Relaxed structures from a DFT study of Mg in place of Hf at the 180° domain wall on (010) in polar orthorhombic (Pca21) HfO2

They can include metastable forms and reference structures, such as a clean host or a free molecule. Learned potentials proposed many of the starting structures, and made any amorphous part.

The defect with the wall at one place (Hf55MgO112, charge -2), relaxed in r2SCAN+rVV10:
168
Lattice="5.0433 5.2312 0 -5.0433 5.2312 0 0.0001 0.0002 35.0619" pbc="T T T"
O -1.219 1.37 0.226
O -3.74 6.477 0.226
O 1.303 6.477 0.226
O -1.219 6.601 0.225
Hf 0.085 2.795 1.15
Hf -2.437 5.052 1.15
Hf 2.607 5.052 1.15
Hf 0.085 8.026 1.15
O -3.084 3.283 2.111
O 1.959 3.283 2.111
O -0.562 4.564 2.111
O -0.562 9.796 2.111
O -0.55 1.944 2.874
O -3.072 5.904 2.874
O 1.972 5.904 2.874
O -0.55 7.175 2.874
Hf 0.114 0.172 3.845
Hf 0.114 5.404 3.846
Hf -2.408 7.675 3.846
Hf 2.636 7.676 3.846
O -1.14 3.842 4.791
O -3.661 4.006 4.79
O 1.382 4.006 4.791
O -1.14 9.073 4.79
O -1.153 1.227 5.202
O -1.153 6.458 5.201
O -3.675 6.622 5.201
O 1.369 6.622 5.201
Hf 0.115 2.787 6.186
Hf -2.407 5.061 6.186
Hf 2.637 5.061 6.186
Hf 0.115 8.019 6.186
O -3.091 3.3 7.14
O 1.952 3.3 7.141
O -0.57 4.549 7.141
O -0.569 9.781 7.141
O -0.582 1.923 7.86
O -3.104 5.926 7.86
O 1.939 5.928 7.859
O -0.583 7.153 7.859
Hf 0.111 0.167 8.882
Hf 0.109 5.4 8.879
Hf -2.413 7.681 8.88
Hf 2.632 7.682 8.88
O -1.131 3.834 9.807
O -3.651 4.017 9.805
O 1.391 4.018 9.804
O -1.131 9.062 9.803
O -1.164 1.223 10.205
O -1.163 6.453 10.206
O -3.685 6.627 10.208
O 1.358 6.627 10.205
Hf 0.114 2.791 11.227
Hf -2.404 5.061 11.23
Hf 2.634 5.063 11.224
Hf 0.113 8.016 11.228
O -0.569 9.786 12.145
O -3.095 3.297 12.153
O 1.952 3.296 12.152
O -0.569 4.554 12.16
O -0.606 1.917 12.868
O -3.127 5.932 12.876
O 1.916 5.933 12.869
O -0.606 7.145 12.873
Hf 0.087 0.169 13.91
Hf 0.1 5.402 13.937
Hf -2.435 7.683 13.921
Hf 2.606 7.68 13.921
O -1.148 3.837 14.814
O -3.676 4.01 14.808
O 1.384 4.009 14.821
O -1.148 9.073 14.789
O 1.331 1.383 15.235
O -1.186 6.476 15.24
O 3.855 6.462 15.214
O 1.338 6.623 15.227
Hf -2.428 5.062 16.247
Hf 0.079 2.769 16.269
Hf 2.656 5.046 16.275
Hf 0.097 8.062 16.268
O -3.081 3.282 17.146
O -0.561 4.574 17.138
O -0.596 9.777 17.143
O 1.925 3.286 17.172
O -0.634 1.946 17.908
O -3.007 5.92 17.911
O 1.888 5.911 17.916
O -0.573 7.185 17.945
Mg 0.174 0.183 18.82
Hf 0.044 5.411 18.893
Hf 2.606 7.641 18.909
Hf -2.472 7.655 18.916
O -3.73 3.945 19.83
O -1.209 3.888 19.816
O 1.295 3.979 19.828
O -1.254 9.037 19.903
O -1.198 6.457 20.278
O -3.709 6.606 20.292
O 1.302 6.566 20.27
O -1.242 1.324 20.356
Hf -2.506 5.046 21.138
Hf 2.624 5.054 21.146
Hf 0.067 8.041 21.143
Hf 0.055 2.771 21.162
O -3.115 3.291 22.187
O 1.924 3.301 22.193
O -0.609 4.548 22.172
O -0.573 9.795 22.192
O -0.545 1.968 22.988
O -3.086 5.885 22.958
O 1.968 5.888 22.955
O -0.563 7.188 22.951
Hf 0.087 5.407 23.828
Hf -2.435 7.664 23.844
Hf 0.092 0.182 23.866
Hf 2.611 7.663 23.852
O -3.721 3.869 24.843
O 1.319 3.871 24.842
O -1.201 3.974 24.84
O -1.202 9.204 24.841
O -1.168 1.236 25.307
O -1.164 6.465 25.291
O -3.686 6.606 25.299
O 1.355 6.606 25.293
Hf 0.046 2.793 26.167
Hf -2.472 5.053 26.168
Hf 2.563 5.052 26.168
Hf 0.044 8.018 26.166
O -1.821 3.29 27.182
O -4.345 4.554 27.18
O 0.698 4.555 27.183
O -1.823 8.519 27.181
O 0.667 1.952 27.947
O -1.853 5.893 27.947
O 3.186 5.891 27.95
O 0.668 7.183 27.946
Hf 0.009 0.175 28.862
Hf 0.011 5.407 28.866
Hf -2.512 7.669 28.864
Hf 2.532 7.669 28.864
O 1.286 3.849 29.856
O -1.236 3.996 29.856
O 3.807 3.996 29.856
O 1.285 9.08 29.855
O -1.257 1.385 30.279
O -3.779 6.46 30.278
O 1.264 6.461 30.279
O -1.257 6.616 30.279
Hf 0.015 2.787 31.2
Hf -2.507 5.058 31.2
Hf 2.537 5.058 31.2
Hf 0.015 8.019 31.2
O -1.846 3.289 32.186
O -4.368 4.557 32.186
O 0.676 4.557 32.186
O -1.846 8.52 32.186
O 0.679 1.952 32.953
O -1.843 5.894 32.953
O 3.2 5.894 32.953
O 0.679 7.183 32.953
Hf 0.034 0.18 33.897
Hf 0.034 5.411 33.897
Hf -2.488 7.667 33.897
Hf 2.555 7.667 33.897
O -1.187 3.863 34.837
O -3.708 3.984 34.836
O 1.335 3.983 34.836
O -1.187 9.095 34.837
